Relaxed point defects in CaMg5P4 (P-3m1)

Each is one defect in a periodic cell, named by the atoms that it adds and removes. Nearby atoms may have rearranged, and its site needn't be the most stable one. Unless it was free, the lattice is the bulk crystal's, which may come from another functional.

One interstitial H atom (Ca7HMg35P28, charge +1), loosely relaxed in r2SCAN:
71
Lattice="-8.3759 -7.2538 0 -10.4699 3.6269 0 0 0 -13.4872" pbc="T T T"
Ca -8.376 0 -13.482
Ca -4.19 0.015 -13.482
P -10.471 -6.035 -11.669
P -16.745 -2.419 -11.722
P -12.578 -2.408 -11.707
P -8.374 -2.417 -11.667
P -4.182 -2.403 -11.718
P -10.468 1.2 -11.721
P -6.286 1.219 -11.695
Mg -8.355 -4.847 -11.031
Mg -12.575 -4.816 -10.92
Mg -14.664 -1.189 -10.946
Mg -10.487 -1.219 -10.932
Mg -6.265 -1.196 -10.934
Mg -2.077 -1.217 -10.943
Mg -8.386 2.413 -10.943
Mg -16.747 -2.413 -9.1
Mg -12.597 -2.387 -9.054
Mg -4.173 -2.401 -9.08
Mg -10.467 1.197 -9.082
Mg -10.559 -6.097 -9.027
Mg -8.36 -2.302 -9.027
Mg -6.299 1.241 -9.038
P -8.485 -4.762 -8.355
P -12.588 -4.803 -8.264
P -14.702 -1.178 -8.273
P -10.493 -1.195 -8.265
P -6.247 -1.178 -8.265
P -2.082 -1.233 -8.265
P -8.41 2.448 -8.273
H -7.705 -5.218 -7.204
Mg -14.684 -3.616 -6.734
Mg -10.588 -3.563 -6.735
Mg -6.094 -3.426 -6.668
Mg -12.562 0.003 -6.73
Mg -8.384 0.02 -6.696
Mg -4.213 0.012 -6.705
Mg -10.526 3.363 -6.669
P -10.473 -6.056 -5.24
P -16.777 -2.414 -5.24
P -12.581 -2.416 -5.203
P -8.362 -2.422 -5.238
P -4.18 -2.401 -5.173
P -10.477 1.183 -5.173
P -6.299 1.212 -5.206
Mg -12.573 -4.843 -4.436
Mg -8.392 -4.835 -4.444
Mg -14.672 -1.213 -4.423
Mg -10.469 -1.237 -4.423
Mg -6.292 -1.189 -4.397
Mg -2.097 -1.207 -4.396
Mg -8.379 2.422 -4.412
Mg -10.474 -6.038 -2.558
Mg -16.771 -2.407 -2.552
Mg -12.571 -2.416 -2.551
Mg -8.373 -2.42 -2.553
Mg -4.195 -2.413 -2.529
Mg -10.471 1.204 -2.532
Mg -6.287 1.221 -2.544
P -12.564 -4.835 -1.78
P -8.386 -4.831 -1.775
P -14.668 -1.212 -1.783
P -10.468 -1.217 -1.777
P -6.289 -1.201 -1.765
P -2.096 -1.204 -1.768
P -8.38 2.427 -1.775
Ca -14.657 -3.626 -0.005
Ca -10.485 -3.618 -0.004
Ca -6.277 -3.615 -0.011
Ca -12.566 -0.003 -0.005
Ca -10.474 3.619 -0.014

One interstitial H atom (Ca7HMg35P28, charge -1), relaxed in r2SCAN:
71
Lattice="-8.3759 -7.2538 0 -10.4699 3.6269 0 0 0 -13.4872" pbc="T T T"
Ca -10.467 -3.631 -13.472
Ca -14.664 -3.42 -13.453
Ca -4.2 0.002 -13.475
Ca -10.479 3.614 -13.474
Ca -6.098 -3.737 -13.446
Ca -12.753 -0.116 -13.449
H -14.664 -1.214 -12.938
P -10.472 -6.05 -11.704
P -8.351 -2.419 -11.721
P -10.489 1.181 -11.72
P -6.303 1.235 -11.716
P -16.853 -2.467 -11.627
P -12.483 -2.479 -11.631
P -4.192 -2.317 -11.631
Mg -14.664 -1.216 -11.03
Mg -12.569 -4.869 -10.922
Mg -8.403 -4.824 -10.92
Mg -10.443 -1.223 -10.931
Mg -6.296 -1.18 -10.93
Mg -2.075 -1.201 -10.923
Mg -8.404 2.395 -10.929
Mg -8.372 -2.408 -9.066
Mg -10.468 1.202 -9.066
Mg -6.294 1.212 -9.066
Mg -10.472 -6.044 -9.042
Mg -16.765 -2.417 -9.038
Mg -12.56 -2.424 -9.043
Mg -4.187 -2.408 -9.043
P -12.574 -4.859 -8.266
P -8.396 -4.813 -8.264
P -14.658 -1.209 -8.282
P -10.455 -1.203 -8.269
P -6.295 -1.199 -8.27
P -2.069 -1.205 -8.266
P -8.38 2.401 -8.268
Mg -14.666 -3.664 -6.767
Mg -6.312 -3.608 -6.766
Mg -12.539 0.007 -6.768
Mg -8.381 -0.005 -6.752
Mg -10.469 -3.626 -6.741
Mg -4.203 -0.004 -6.74
Mg -10.476 3.611 -6.739
P -16.796 -2.452 -5.265
P -12.535 -2.448 -5.26
P -4.204 -2.386 -5.26
P -10.48 -6.056 -5.204
P -8.375 -2.428 -5.195
P -10.489 1.188 -5.196
P -6.299 1.209 -5.196
Mg -14.666 -1.221 -4.574
Mg -12.571 -4.854 -4.434
Mg -8.39 -4.847 -4.435
Mg -10.463 -1.225 -4.427
Mg -6.297 -1.204 -4.427
Mg -2.102 -1.217 -4.433
Mg -8.399 2.395 -4.43
Mg -16.765 -2.43 -2.617
Mg -12.56 -2.427 -2.615
Mg -4.2 -2.413 -2.612
Mg -10.476 -6.051 -2.542
Mg -8.366 -2.436 -2.522
Mg -10.498 1.194 -2.523
Mg -6.29 1.225 -2.524
P -14.662 -1.216 -2.023
P -8.366 -4.858 -1.776
P -12.567 -4.825 -1.775
P -10.481 -1.229 -1.773
P -6.277 -1.213 -1.774
P -2.121 -1.223 -1.774
P -8.394 2.424 -1.776
Ca -8.384 -0.004 0.001

One interstitial H atom (Ca14HMg70P56, atomic moments summing to 0.4 μB), relaxed in r2SCAN:
141
Lattice="0 -14.5075 0 -14.6579 3.6269 0 -6.2819 -3.6269 -13.4872" pbc="T T T"
Ca -16.753 -14.485 -13.463
Ca -12.563 -14.508 -13.485
Ca -18.826 -10.892 -13.463
Ca -14.675 -10.891 -13.462
Ca -10.472 -10.881 -13.485
Ca -16.752 -7.251 -13.485
Ca -6.284 -3.628 -13.485
P -8.38 -16.926 -11.704
P -18.878 -13.318 -11.689
P -14.624 -13.318 -11.689
P -10.463 -13.298 -11.704
P -6.276 -13.299 -11.702
P -12.563 -9.671 -11.699
P -8.376 -9.673 -11.702
P -16.749 -9.633 -11.69
P -18.847 -6.038 -11.704
P -14.655 -6.037 -11.706
P -10.469 -6.048 -11.701
P -6.285 -6.047 -11.707
P -16.752 -2.415 -11.702
P -12.56 -2.421 -11.706
Mg -16.751 -12.088 -11.011
Mg -10.471 -15.716 -10.93
Mg -6.292 -15.717 -10.922
Mg -12.552 -12.089 -10.923
Mg -8.371 -12.09 -10.929
Mg -18.848 -8.45 -10.922
Mg -10.469 -8.463 -10.924
Mg -6.284 -8.461 -10.93
Mg -14.652 -8.449 -10.923
Mg -16.751 -4.832 -10.929
Mg -12.561 -4.835 -10.93
Mg -8.376 -4.835 -10.93
Mg -18.852 -1.217 -10.922
Mg -14.652 -1.218 -10.923
Mg -18.842 -13.297 -9.054
Mg -14.659 -13.298 -9.055
Mg -16.752 -9.672 -9.055
Mg -10.466 -13.301 -9.046
Mg -6.277 -13.301 -9.043
Mg -12.565 -9.672 -9.041
Mg -8.374 -9.673 -9.043
Mg -18.844 -6.041 -9.045
Mg -14.658 -6.039 -9.047
Mg -10.467 -6.044 -9.044
Mg -6.279 -6.043 -9.047
Mg -16.751 -2.416 -9.044
Mg -12.563 -2.418 -9.045
Mg -8.375 -2.417 -9.045
P -6.281 -15.716 -8.27
P -16.75 -12.087 -8.298
P -12.56 -12.09 -8.271
P -8.372 -12.091 -8.274
P -4.187 -12.085 -8.27
P -14.657 -8.458 -8.271
P -10.468 -8.462 -8.261
P -6.28 -8.461 -8.275
P -16.75 -4.834 -8.275
P -12.561 -4.834 -8.274
P -8.372 -4.834 -8.275
P -4.186 -4.835 -8.27
P -14.656 -1.209 -8.27
P -10.469 -1.208 -8.275
Mg -14.677 -10.89 -6.755
Mg -10.471 -10.906 -6.758
Mg -12.586 -7.242 -6.758
Mg -8.355 -7.242 -6.757
Mg -8.374 -14.51 -6.744
Mg -4.181 -14.512 -6.749
Mg -6.272 -10.887 -6.747
Mg -16.755 -7.253 -6.746
Mg -4.185 -7.251 -6.744
Mg -14.661 -3.623 -6.744
Mg -10.47 -3.615 -6.747
Mg -6.278 -3.624 -6.745
Mg -16.753 0.008 -6.749
Mg -12.567 -0.001 -6.746
P -10.472 -13.303 -5.211
P -6.283 -13.3 -5.212
P -16.756 -9.673 -5.212
P -12.579 -9.679 -5.221
P -8.369 -9.679 -5.219
P -4.19 -9.672 -5.211
P -14.664 -6.044 -5.211
P -10.471 -6.033 -5.219
P -6.282 -6.044 -5.211
P -16.755 -2.42 -5.212
P -12.567 -2.417 -5.212
P -8.379 -2.418 -5.212
P -4.19 -2.419 -5.212
P -14.663 1.208 -5.213
Mg -10.473 -8.464 -4.572
Mg -12.566 -12.098 -4.445
Mg -8.378 -12.099 -4.442
Mg -4.19 -12.09 -4.44
Mg -14.668 -8.458 -4.445
Mg -6.277 -8.458 -4.443
Mg -2.097 -8.463 -4.439
Mg -12.574 -4.832 -4.444
Mg -8.37 -4.832 -4.443
Mg -4.188 -4.836 -4.441
Mg -14.662 -1.209 -4.442
Mg -10.473 -1.209 -4.438
Mg -6.284 -1.209 -4.442
Mg -2.097 -1.209 -4.44
Mg -6.282 -13.298 -2.556
Mg -2.094 -13.301 -2.556
Mg -12.583 -9.683 -2.576
Mg -8.359 -9.683 -2.575
Mg -4.19 -9.674 -2.556
Mg -14.656 -6.049 -2.553
Mg -10.471 -6.025 -2.575
Mg -6.287 -6.048 -2.552
Mg -2.095 -6.047 -2.557
Mg -12.564 -2.418 -2.556
Mg -8.379 -2.418 -2.556
Mg -4.191 -2.42 -2.557
Mg -14.66 1.209 -2.557
Mg -10.472 1.215 -2.552
P -8.377 -12.086 -1.78
P -4.187 -12.091 -1.782
P -14.656 -8.465 -1.781
P -10.471 -8.463 -1.82
P -6.285 -8.464 -1.782
P -2.094 -8.464 -1.781
P -12.564 -4.837 -1.782
P -8.38 -4.837 -1.781
P -4.191 -4.838 -1.782
P -14.66 -1.209 -1.781
P -10.472 -1.204 -1.781
P -6.284 -1.209 -1.781
P -2.098 -1.211 -1.783
P -12.567 2.422 -1.783
Ca -2.093 -10.882 0.001
H -10.469 -8.463 -0.014
Ca 0.001 -7.254 0.001
Ca -6.284 -3.629 0.001
Ca -2.096 -3.626 0
Ca -12.564 0.003 0.001
Ca -8.377 0.003 0.001
Ca -4.188 0 0
